Relaxed crystal structures

PbDy4Te3 (Cmmm), relaxed in r2SCAN+rVV10:
{"group": "Cmmm", "cell": {"a": 8.708, "b": 12.317, "c": 4.364}, "sites": [["Pb", "2a", 0, 0, 0], ["Dy", "4h", 0.2413, 0, 0.5], ["Dy", "4i", 0, 0.2452, 0], ["Te", "2b", 0.5, 0, 0], ["Te", "4f", 0.25, 0.25, 0.5]]}

PbY2Te4 (Pnma), relaxed in r2SCAN+rVV10:
{"group": "Pnma", "cell": {"a": 13.623, "b": 4.373, "c": 16.097}, "sites": [["Pb", "4c", 0.7971, 0.25, 0.6776], ["Y", "4c", 0.4172, 0.25, 0.0939], ["Y", "4c", 0.4468, 0.25, 0.6046], ["Te", "4c", 0.2059, 0.25, 0.1692], ["Te", "4c", 0.1309, 0.25, 0.4673], ["Te", "4c", 0.5219, 0.25, 0.7858], ["Te", "4c", 0.4022, 0.25, 0.4213]]}

PbY2Te4 (P2/m), relaxed in r2SCANh:
{"group": "P2/m", "cell": {"a": 7.574, "b": 4.421, "c": 7.893, "beta": 107.57}, "sites": [["Pb", "1a", 0, 0, 0], ["Y", "1f", 0, 0.5, 0.5], ["Y", "1g", 0.5, 0, 0.5], ["Te", "2m", 0.2433, 0, 0.7304], ["Te", "2n", 0.2618, 0.5, 0.2612]]}

Dy2PbTe (I41/amd), relaxed in r2SCAN+rVV10:
{"group": "I4_1/amd", "origin": 2, "cell": {"a": 6.185, "c": 12.421}, "sites": [["Dy", "8e", 0, 0.25, 0.121], ["Pb", "4a", 0, 0.75, 0.125], ["Te", "4b", 0, 0.25, 0.375]]}

Tm2PbTe (R-3m), relaxed in r2SCAN+rVV10:
{"group": "R-3m", "cell": {"a": 4.341, "c": 21.282}, "sites": [["Tm", "6c", 0, 0, 0.2551], ["Pb", "3a", 0, 0, 0], ["Te", "3b", 0, 0, 0.5]]}
